Relaxed structures from a DFT study of a vacancy of Ge in Ge (Fd-3m)

They can include metastable forms and reference structures, such as a clean host or a free molecule. Learned potentials proposed many of the starting structures, and made any amorphous part.

A periodic cell (Ge215), relaxed in HSE06:
215
Lattice="-16.9712 0.0001 0 -0.0001 16.9732 0 0 0 -16.9735" pbc="T T T"
Ge -16.269 0.703 -16.283
Ge -10.608 0.706 -16.267
Ge -4.947 0.71 -16.283
Ge -13.437 3.536 -16.275
Ge -7.78 3.535 -16.27
Ge -2.127 3.547 -16.277
Ge -16.266 6.365 -16.257
Ge -10.604 6.368 -16.283
Ge -13.448 9.198 -16.277
Ge -7.768 9.188 -16.277
Ge -2.122 9.193 -16.264
Ge -10.611 12.018 -16.283
Ge -4.95 12.021 -16.257
Ge -2.117 14.84 -16.277
Ge -13.436 14.852 -16.27
Ge -7.779 14.85 -16.275
Ge -4.964 6.351 -16.239
Ge -16.252 12.035 -16.239
Ge -12.023 2.122 -14.852
Ge -6.363 2.117 -14.858
Ge -0.709 2.119 -14.865
Ge -9.197 4.952 -14.858
Ge -12.02 7.779 -14.865
Ge -9.196 10.607 -14.865
Ge -12.018 13.435 -14.858
Ge -14.853 16.269 -14.858
Ge -9.192 16.264 -14.852
Ge -3.536 16.267 -14.865
Ge -14.846 4.945 -14.849
Ge -3.538 4.94 -14.842
Ge -6.374 7.777 -14.842
Ge -0.71 7.781 -14.847
Ge -14.841 10.609 -14.842
Ge -3.534 10.605 -14.847
Ge -6.37 13.441 -14.849
Ge -0.707 13.446 -14.842
Ge -13.439 0.707 -13.437
Ge -7.777 0.706 -13.437
Ge -2.122 0.706 -13.437
Ge -16.264 3.525 -13.444
Ge -10.608 3.538 -13.437
Ge -4.951 3.525 -13.429
Ge -13.425 6.364 -13.444
Ge -7.79 6.364 -13.429
Ge -2.122 6.361 -13.437
Ge -16.262 9.193 -13.437
Ge -10.608 9.193 -13.437
Ge -4.954 9.193 -13.437
Ge -13.426 12.022 -13.429
Ge -7.79 12.022 -13.444
Ge -2.122 12.025 -13.437
Ge -10.608 14.848 -13.437
Ge -16.264 14.862 -13.429
Ge -4.951 14.862 -13.444
Ge -14.852 2.117 -12.016
Ge -9.192 2.122 -12.021
Ge -3.536 2.119 -12.008
Ge -6.37 4.945 -12.024
Ge -0.706 4.94 -12.032
Ge -12.018 4.952 -12.016
Ge -14.841 7.777 -12.032
Ge -9.196 7.779 -12.008
Ge -3.534 7.781 -12.027
Ge -12.02 10.607 -12.008
Ge -6.374 10.609 -12.032
Ge -0.71 10.605 -12.027
Ge -14.846 13.441 -12.024
Ge -9.197 13.435 -12.016
Ge -3.538 13.446 -12.032
Ge -12.023 16.264 -12.021
Ge -6.363 16.269 -12.016
Ge -0.709 16.267 -12.008
Ge -16.269 0.71 -10.591
Ge -10.608 0.707 -10.606
Ge -4.947 0.703 -10.591
Ge -13.435 3.535 -10.604
Ge -7.779 3.536 -10.599
Ge -2.117 3.547 -10.596
Ge -16.251 6.351 -10.635
Ge -10.611 6.368 -10.591
Ge -4.95 6.365 -10.616
Ge -13.448 9.188 -10.596
Ge -7.768 9.198 -10.596
Ge -2.122 9.193 -10.609
Ge -16.266 12.021 -10.616
Ge -10.604 12.018 -10.591
Ge -4.964 12.035 -10.635
Ge -2.127 14.84 -10.596
Ge -13.437 14.851 -10.599
Ge -7.78 14.852 -10.604
Ge -12.021 2.12 -9.188
Ge -6.361 2.127 -9.18
Ge -0.711 2.132 -9.176
Ge -14.853 4.952 -9.192
Ge -9.188 4.953 -9.18
Ge -3.538 4.974 -9.187
Ge -12.033 7.782 -9.176
Ge -6.341 7.777 -9.187
Ge -0.689 7.76 -9.226
Ge -14.875 10.609 -9.187
Ge -9.182 10.605 -9.176
Ge -3.556 10.627 -9.226
Ge -12.028 13.433 -9.18
Ge -6.363 13.434 -9.192
Ge -0.706 13.412 -9.187
Ge -14.854 16.26 -9.18
Ge -9.195 16.267 -9.188
Ge -3.534 16.254 -9.176
Ge -13.44 0.708 -7.769
Ge -7.776 0.705 -7.769
Ge -2.122 0.706 -7.768
Ge -10.61 3.539 -7.769
Ge -16.27 3.557 -7.764
Ge -4.938 3.554 -7.771
Ge -13.458 6.37 -7.764
Ge -7.761 6.377 -7.771
Ge -2.129 6.421 -7.772
Ge -16.322 9.2 -7.772
Ge -10.608 9.193 -7.768
Ge -4.894 9.186 -7.772
Ge -13.455 12.01 -7.771
Ge -7.758 12.016 -7.764
Ge -2.115 11.965 -7.772
Ge -16.277 14.832 -7.771
Ge -10.606 14.847 -7.769
Ge -4.945 14.829 -7.764
Ge -14.859 2.131 -6.359
Ge -9.175 2.139 -6.359
Ge -3.531 2.131 -6.357
Ge -12.033 4.958 -6.359
Ge -6.284 5.031 -6.355
Ge -0.722 4.997 -6.363
Ge -14.898 7.792 -6.364
Ge -9.183 7.785 -6.357
Ge -12.032 10.602 -6.357
Ge -6.318 10.594 -6.363
Ge -14.932 13.355 -6.355
Ge -9.183 13.428 -6.359
Ge -3.523 13.389 -6.364
Ge -12.04 16.247 -6.359
Ge -6.357 16.255 -6.359
Ge -0.714 16.255 -6.357
Ge -3.239 8.076 -6.291
Ge -1.006 10.31 -6.291
Ge -16.271 0.706 -4.95
Ge -10.608 0.707 -4.95
Ge -4.945 0.706 -4.95
Ge -7.735 3.58 -4.956
Ge -2.122 3.563 -4.95
Ge -10.608 6.37 -4.95
Ge -4.799 6.516 -4.982
Ge -13.464 9.193 -4.95
Ge -7.752 9.193 -4.95
Ge -16.417 11.87 -4.982
Ge -10.608 12.016 -4.95
Ge -13.481 14.807 -4.956
Ge -2.122 14.823 -4.95
Ge -13.48 3.579 -4.944
Ge -16.417 6.516 -4.918
Ge -4.799 11.87 -4.918
Ge -7.735 14.807 -4.944
Ge -1.005 8.075 -3.61
Ge -3.24 10.311 -3.61
Ge -12.04 2.139 -3.541
Ge -6.357 2.131 -3.542
Ge -0.714 2.131 -3.544
Ge -14.932 5.031 -3.545
Ge -9.183 4.958 -3.542
Ge -3.523 4.997 -3.537
Ge -12.032 7.785 -3.544
Ge -6.318 7.792 -3.537
Ge -14.898 10.594 -3.537
Ge -9.183 10.602 -3.544
Ge -12.033 13.428 -3.542
Ge -6.284 13.355 -3.545
Ge -0.722 13.389 -3.537
Ge -9.176 16.247 -3.541
Ge -14.859 16.255 -3.542
Ge -3.531 16.255 -3.544
Ge -13.44 0.705 -2.131
Ge -7.776 0.708 -2.131
Ge -2.122 0.706 -2.132
Ge -10.606 3.539 -2.131
Ge -16.277 3.554 -2.129
Ge -4.945 3.557 -2.136
Ge -13.455 6.377 -2.129
Ge -7.757 6.37 -2.136
Ge -2.115 6.421 -2.128
Ge -16.322 9.186 -2.128
Ge -10.608 9.193 -2.132
Ge -4.894 9.2 -2.128
Ge -13.458 12.016 -2.136
Ge -7.761 12.01 -2.129
Ge -2.129 11.965 -2.128
Ge -16.27 14.829 -2.136
Ge -10.61 14.847 -2.131
Ge -4.938 14.832 -2.129
Ge -14.854 2.127 -0.72
Ge -9.195 2.12 -0.712
Ge -3.534 2.132 -0.724
Ge -12.028 4.953 -0.72
Ge -6.363 4.952 -0.708
Ge -0.706 4.974 -0.713
Ge -14.875 7.777 -0.713
Ge -9.182 7.782 -0.724
Ge -3.555 7.76 -0.675
Ge -12.033 10.605 -0.724
Ge -6.341 10.609 -0.713
Ge -0.689 10.626 -0.675
Ge -14.853 13.434 -0.708
Ge -9.188 13.433 -0.72
Ge -3.538 13.412 -0.713
Ge -12.021 16.267 -0.712
Ge -6.362 16.26 -0.72
Ge -0.711 16.254 -0.724

A periodic cell (Ge215, charge -4), relaxed in HSE06:
215
Lattice="-16.9712 0.0001 0 -0.0001 16.9732 0 0 0 -16.9735" pbc="T T T"
Ge -16.225 0.707 -16.266
Ge -4.99 0.707 -16.266
Ge -7.872 3.443 -16.338
Ge -2.122 3.528 -16.266
Ge -16.249 6.349 -16.258
Ge -10.608 6.325 -16.266
Ge -4.966 6.349 -16.273
Ge -13.428 9.193 -16.266
Ge -7.787 9.193 -16.266
Ge -2.122 9.193 -16.266
Ge -16.249 12.038 -16.273
Ge -4.966 12.037 -16.258
Ge -10.608 12.062 -16.266
Ge -13.343 14.944 -16.339
Ge -2.122 14.859 -16.266
Ge -13.343 3.443 -16.193
Ge -7.872 14.944 -16.193
Ge -11.723 1.823 -15.15
Ge -9.492 16.565 -15.15
Ge -6.422 2.12 -14.852
Ge -0.692 2.114 -14.859
Ge -14.814 4.913 -14.878
Ge -9.194 4.893 -14.852
Ge -3.544 4.943 -14.852
Ge -12.014 7.763 -14.859
Ge -6.372 7.771 -14.852
Ge -0.702 7.774 -14.857
Ge -14.843 10.616 -14.852
Ge -9.201 10.624 -14.859
Ge -3.541 10.613 -14.857
Ge -0.7 13.444 -14.852
Ge -12.021 13.494 -14.852
Ge -6.401 13.473 -14.878
Ge -14.793 16.267 -14.852
Ge -3.552 16.273 -14.859
Ge -7.872 0.634 -13.53
Ge -13.343 0.78 -13.53
Ge -10.68 3.443 -13.529
Ge -4.97 3.518 -13.454
Ge -7.797 6.345 -13.454
Ge -13.419 12.043 -13.454
Ge -16.244 14.869 -13.454
Ge -10.534 14.944 -13.53
Ge -2.122 0.707 -13.445
Ge -16.245 3.531 -13.442
Ge -13.431 6.345 -13.442
Ge -2.122 6.359 -13.442
Ge -16.259 9.193 -13.442
Ge -10.608 9.193 -13.445
Ge -4.956 9.194 -13.442
Ge -7.784 12.042 -13.442
Ge -2.122 12.028 -13.442
Ge -4.97 14.856 -13.442
Ge -14.814 2.094 -12.059
Ge -9.194 2.12 -12.079
Ge -11.995 4.913 -12.059
Ge -9.22 13.473 -12.059
Ge -12.021 16.267 -12.08
Ge -6.402 16.292 -12.059
Ge -3.544 2.12 -12.03
Ge -6.372 4.943 -12.03
Ge -0.701 4.941 -12.031
Ge -14.841 7.772 -12.031
Ge -9.194 7.771 -12.03
Ge -3.539 7.776 -12.027
Ge -12.021 10.616 -12.03
Ge -6.374 10.614 -12.031
Ge -0.705 10.61 -12.027
Ge -14.843 13.444 -12.03
Ge -3.543 13.446 -12.031
Ge -0.7 16.266 -12.03
Ge -16.249 0.714 -10.623
Ge -10.608 0.707 -10.647
Ge -4.966 0.699 -10.623
Ge -13.431 3.531 -10.628
Ge -7.797 3.518 -10.628
Ge -2.122 3.531 -10.614
Ge -10.615 6.349 -10.623
Ge -16.26 6.36 -10.613
Ge -4.957 6.358 -10.614
Ge -13.431 9.193 -10.614
Ge -7.784 9.194 -10.614
Ge -2.122 9.193 -10.612
Ge -16.259 12.028 -10.614
Ge -10.6 12.037 -10.623
Ge -4.955 12.027 -10.613
Ge -13.419 14.869 -10.628
Ge -7.784 14.856 -10.628
Ge -2.122 14.856 -10.614
Ge -12.014 2.114 -9.209
Ge -6.372 2.121 -9.201
Ge -0.702 2.116 -9.199
Ge -14.841 4.941 -9.2
Ge -9.194 4.943 -9.201
Ge -3.539 4.945 -9.196
Ge -12.017 7.774 -9.199
Ge -6.369 7.776 -9.196
Ge -0.705 7.776 -9.196
Ge -14.846 10.61 -9.196
Ge -9.198 10.613 -9.199
Ge -3.539 10.61 -9.196
Ge -12.021 13.444 -9.201
Ge -6.374 13.446 -9.2
Ge -0.705 13.441 -9.196
Ge -14.843 16.266 -9.201
Ge -9.201 16.273 -9.209
Ge -3.541 16.271 -9.199
Ge -13.428 0.707 -7.779
Ge -7.787 0.707 -7.779
Ge -2.122 0.707 -7.779
Ge -16.259 3.531 -7.779
Ge -10.607 3.528 -7.779
Ge -4.956 3.531 -7.779
Ge -13.431 6.359 -7.779
Ge -7.784 6.359 -7.779
Ge -2.122 6.361 -7.779
Ge -16.261 9.193 -7.779
Ge -10.607 9.193 -7.779
Ge -4.954 9.193 -7.779
Ge -13.431 12.028 -7.779
Ge -7.784 12.028 -7.779
Ge -2.122 12.026 -7.779
Ge -16.259 14.856 -7.779
Ge -10.608 14.859 -7.779
Ge -4.956 14.856 -7.779
Ge -14.843 2.12 -6.357
Ge -3.542 2.116 -6.359
Ge -12.021 4.943 -6.357
Ge -6.374 4.941 -6.358
Ge -0.705 4.945 -6.362
Ge -14.846 7.777 -6.362
Ge -9.198 7.774 -6.359
Ge -3.539 7.776 -6.362
Ge -12.017 10.613 -6.359
Ge -6.369 10.61 -6.362
Ge -0.705 10.61 -6.362
Ge -14.841 13.446 -6.358
Ge -9.194 13.444 -6.357
Ge -3.539 13.441 -6.362
Ge -6.372 16.266 -6.357
Ge -0.702 16.271 -6.359
Ge -9.201 2.114 -6.349
Ge -12.014 16.273 -6.349
Ge -16.249 0.699 -4.935
Ge -10.607 0.707 -4.911
Ge -4.966 0.714 -4.935
Ge -13.419 3.518 -4.93
Ge -7.784 3.531 -4.931
Ge -2.122 3.531 -4.945
Ge -10.6 6.349 -4.935
Ge -16.258 6.358 -4.944
Ge -4.955 6.36 -4.946
Ge -13.431 9.194 -4.945
Ge -7.784 9.193 -4.945
Ge -2.122 9.193 -4.947
Ge -16.26 12.027 -4.946
Ge -10.615 12.037 -4.935
Ge -4.957 12.028 -4.944
Ge -13.431 14.856 -4.931
Ge -7.797 14.869 -4.93
Ge -2.122 14.856 -4.945
Ge -12.021 2.12 -3.479
Ge -6.402 2.094 -3.499
Ge -0.7 2.12 -3.528
Ge -14.843 4.943 -3.528
Ge -9.22 4.913 -3.499
Ge -3.543 4.941 -3.527
Ge -12.021 7.771 -3.528
Ge -6.374 7.772 -3.527
Ge -0.705 7.776 -3.531
Ge -14.841 10.615 -3.527
Ge -9.194 10.616 -3.528
Ge -3.539 10.61 -3.531
Ge -6.372 13.444 -3.528
Ge -0.701 13.446 -3.527
Ge -11.995 13.473 -3.499
Ge -14.814 16.292 -3.499
Ge -9.194 16.266 -3.479
Ge -3.544 16.266 -3.528
Ge -2.122 0.707 -2.113
Ge -16.244 3.518 -2.104
Ge -4.97 3.531 -2.116
Ge -13.419 6.345 -2.104
Ge -7.784 6.345 -2.116
Ge -2.122 6.359 -2.116
Ge -16.259 9.194 -2.116
Ge -10.607 9.193 -2.113
Ge -4.956 9.193 -2.116
Ge -13.431 12.042 -2.117
Ge -7.797 12.042 -2.104
Ge -2.122 12.028 -2.116
Ge -16.245 14.856 -2.117
Ge -4.97 14.869 -2.104
Ge -13.343 0.634 -2.029
Ge -7.872 0.779 -2.029
Ge -10.535 3.443 -2.029
Ge -10.68 14.944 -2.029
Ge -14.793 2.12 -0.706
Ge -3.552 2.114 -0.699
Ge -12.021 4.893 -0.706
Ge -6.402 4.913 -0.68
Ge -0.7 4.943 -0.706
Ge -14.843 7.771 -0.706
Ge -9.201 7.763 -0.699
Ge -3.542 7.774 -0.702
Ge -12.014 10.624 -0.7
Ge -6.372 10.616 -0.706
Ge -0.702 10.613 -0.702
Ge -3.544 13.444 -0.706
Ge -14.814 13.474 -0.68
Ge -9.194 13.494 -0.706
Ge -6.422 16.266 -0.706
Ge -0.692 16.273 -0.7
Ge -9.492 1.822 -0.408
Ge -11.723 16.565 -0.408

A periodic cell (Ge215, charge -3, net moment 1 μB), relaxed in HSE06:
215
Lattice="-16.9712 0.0001 0 -0.0001 16.9732 0 0 0 -16.9735" pbc="T T T"
Ge -16.261 0.705 -16.263
Ge -10.601 0.697 -16.26
Ge -4.955 0.704 -16.266
Ge -13.43 3.541 -16.266
Ge -7.785 3.548 -16.26
Ge -2.124 3.54 -16.262
Ge -16.26 6.371 -16.266
Ge -10.614 6.404 -16.264
Ge -13.398 9.188 -16.265
Ge -2.132 9.201 -16.26
Ge -16.253 12.017 -16.26
Ge -4.986 12.03 -16.266
Ge -13.417 14.834 -16.25
Ge -7.772 14.816 -16.266
Ge -2.125 14.847 -16.266
Ge -4.968 6.384 -16.25
Ge -8.026 9.447 -15.923
Ge -10.355 11.775 -15.924
Ge -12.015 2.123 -14.852
Ge -6.37 2.123 -14.852
Ge -0.707 2.122 -14.852
Ge -9.193 4.981 -14.851
Ge -3.543 4.959 -14.855
Ge -6.419 7.835 -14.906
Ge -0.707 7.786 -14.851
Ge -14.82 10.609 -14.851
Ge -3.565 10.609 -14.852
Ge -11.967 13.383 -14.907
Ge -0.707 13.432 -14.852
Ge -9.193 16.237 -14.852
Ge -14.842 16.259 -14.855
Ge -14.842 4.959 -14.848
Ge -11.967 7.835 -14.795
Ge -6.419 13.384 -14.798
Ge -3.544 16.259 -14.849
Ge -10.357 9.444 -13.778
Ge -8.027 11.774 -13.78
Ge -13.418 6.384 -13.453
Ge -4.968 14.834 -13.453
Ge -13.43 0.704 -13.437
Ge -7.785 0.697 -13.443
Ge -2.124 0.705 -13.44
Ge -16.261 3.539 -13.44
Ge -10.601 3.548 -13.443
Ge -4.955 3.541 -13.437
Ge -7.772 6.403 -13.437
Ge -2.125 6.371 -13.437
Ge -16.253 9.201 -13.443
Ge -4.987 9.188 -13.438
Ge -13.398 12.03 -13.438
Ge -2.132 12.017 -13.443
Ge -16.26 14.847 -13.437
Ge -10.614 14.815 -13.439
Ge -9.253 7.872 -12.137
Ge -11.929 10.549 -12.137
Ge -6.458 10.667 -12.138
Ge -9.135 13.344 -12.139
Ge -14.845 2.124 -12.025
Ge -9.193 2.123 -12.027
Ge -3.54 2.121 -12.025
Ge -12.018 4.964 -12.026
Ge -6.376 4.961 -12.032
Ge -0.706 4.956 -12.025
Ge -14.837 7.783 -12.026
Ge -3.545 7.792 -12.032
Ge -0.707 10.609 -12.027
Ge -14.839 13.425 -12.032
Ge -3.549 13.434 -12.027
Ge -12.009 16.257 -12.032
Ge -6.368 16.254 -12.027
Ge -0.708 16.262 -12.025
Ge -10.584 6.408 -10.658
Ge -13.392 9.217 -10.659
Ge -7.786 9.201 -10.676
Ge -10.6 12.015 -10.676
Ge -4.994 12.001 -10.659
Ge -7.801 14.808 -10.66
Ge -16.261 0.705 -10.611
Ge -10.606 0.704 -10.611
Ge -4.958 0.703 -10.612
Ge -13.428 3.541 -10.612
Ge -7.779 3.541 -10.611
Ge -2.124 3.539 -10.611
Ge -16.26 6.373 -10.612
Ge -4.956 6.372 -10.614
Ge -2.125 9.195 -10.611
Ge -16.259 12.023 -10.611
Ge -13.429 14.846 -10.615
Ge -2.126 14.844 -10.612
Ge -12.016 2.124 -9.193
Ge -6.369 2.121 -9.193
Ge -0.707 2.122 -9.197
Ge -14.844 4.956 -9.195
Ge -9.199 4.973 -9.216
Ge -3.541 4.957 -9.197
Ge -12.013 7.788 -9.218
Ge -6.384 7.8 -9.223
Ge -0.706 7.785 -9.193
Ge -14.828 10.602 -9.216
Ge -9.193 10.609 -9.236
Ge -3.558 10.615 -9.216
Ge -12.001 13.418 -9.223
Ge -6.373 13.429 -9.219
Ge -0.709 13.433 -9.194
Ge -9.186 16.244 -9.217
Ge -14.844 16.261 -9.197
Ge -3.541 16.261 -9.196
Ge -13.43 0.704 -7.779
Ge -7.784 0.696 -7.785
Ge -2.123 0.706 -7.782
Ge -16.262 3.539 -7.781
Ge -10.602 3.548 -7.785
Ge -4.955 3.541 -7.778
Ge -13.424 6.377 -7.788
Ge -7.781 6.379 -7.791
Ge -2.125 6.37 -7.778
Ge -16.252 9.2 -7.785
Ge -10.599 9.203 -7.797
Ge -4.963 9.197 -7.791
Ge -13.423 12.02 -7.792
Ge -7.787 12.015 -7.796
Ge -2.133 12.018 -7.785
Ge -16.26 14.847 -7.779
Ge -10.604 14.839 -7.791
Ge -4.962 14.841 -7.788
Ge -14.846 2.122 -6.365
Ge -9.193 2.122 -6.365
Ge -3.539 2.122 -6.365
Ge -12.014 4.962 -6.363
Ge -6.371 4.962 -6.366
Ge -0.707 4.954 -6.365
Ge -14.839 7.787 -6.363
Ge -9.193 7.791 -6.365
Ge -3.547 7.787 -6.366
Ge -12.011 10.609 -6.365
Ge -6.374 10.609 -6.365
Ge -0.707 10.609 -6.365
Ge -14.839 13.431 -6.367
Ge -9.193 13.428 -6.365
Ge -3.547 13.431 -6.363
Ge -12.014 16.256 -6.367
Ge -6.371 16.256 -6.363
Ge -0.707 16.263 -6.365
Ge -4.955 0.704 -4.951
Ge -13.431 3.541 -4.951
Ge -16.26 6.371 -4.951
Ge -2.125 14.847 -4.951
Ge -16.262 0.706 -4.948
Ge -10.602 0.697 -4.945
Ge -7.784 3.549 -4.945
Ge -2.124 3.539 -4.948
Ge -10.604 6.379 -4.938
Ge -4.962 6.377 -4.941
Ge -13.423 9.198 -4.938
Ge -7.787 9.203 -4.933
Ge -2.133 9.2 -4.945
Ge -16.252 12.018 -4.945
Ge -10.599 12.015 -4.933
Ge -4.963 12.021 -4.938
Ge -13.424 14.841 -4.942
Ge -7.781 14.84 -4.938
Ge -12.016 2.121 -3.536
Ge -6.369 2.124 -3.536
Ge -0.707 2.122 -3.533
Ge -14.844 4.957 -3.532
Ge -9.186 4.974 -3.513
Ge -3.541 4.957 -3.534
Ge -12.001 7.8 -3.506
Ge -6.373 7.789 -3.511
Ge -0.709 7.785 -3.536
Ge -14.827 10.616 -3.513
Ge -9.193 10.609 -3.494
Ge -3.558 10.603 -3.514
Ge -12.013 13.43 -3.511
Ge -6.384 13.419 -3.507
Ge -0.705 13.433 -3.537
Ge -9.199 16.245 -3.514
Ge -14.844 16.262 -3.534
Ge -3.541 16.261 -3.533
Ge -13.428 0.704 -2.118
Ge -7.779 0.704 -2.119
Ge -2.124 0.706 -2.118
Ge -16.261 3.54 -2.118
Ge -10.606 3.541 -2.119
Ge -4.958 3.542 -2.118
Ge -13.43 6.372 -2.115
Ge -7.801 6.411 -2.07
Ge -2.126 6.374 -2.117
Ge -16.26 9.196 -2.119
Ge -10.6 9.203 -2.053
Ge -4.993 9.217 -2.071
Ge -13.392 12.001 -2.071
Ge -7.786 12.017 -2.054
Ge -2.125 12.023 -2.119
Ge -16.26 14.845 -2.118
Ge -10.585 14.81 -2.072
Ge -4.956 14.847 -2.115
Ge -14.845 2.121 -0.704
Ge -9.193 2.123 -0.702
Ge -3.54 2.124 -0.704
Ge -12.009 4.962 -0.697
Ge -6.368 4.965 -0.703
Ge -0.708 4.956 -0.704
Ge -14.839 7.793 -0.697
Ge -3.549 7.784 -0.703
Ge -0.707 10.609 -0.702
Ge -14.837 13.435 -0.703
Ge -3.545 13.426 -0.698
Ge -12.018 16.254 -0.703
Ge -6.376 16.257 -0.698
Ge -0.706 16.262 -0.704
Ge -9.134 7.875 -0.59
Ge -6.457 10.551 -0.593
Ge -11.927 10.669 -0.591
Ge -9.252 13.346 -0.593
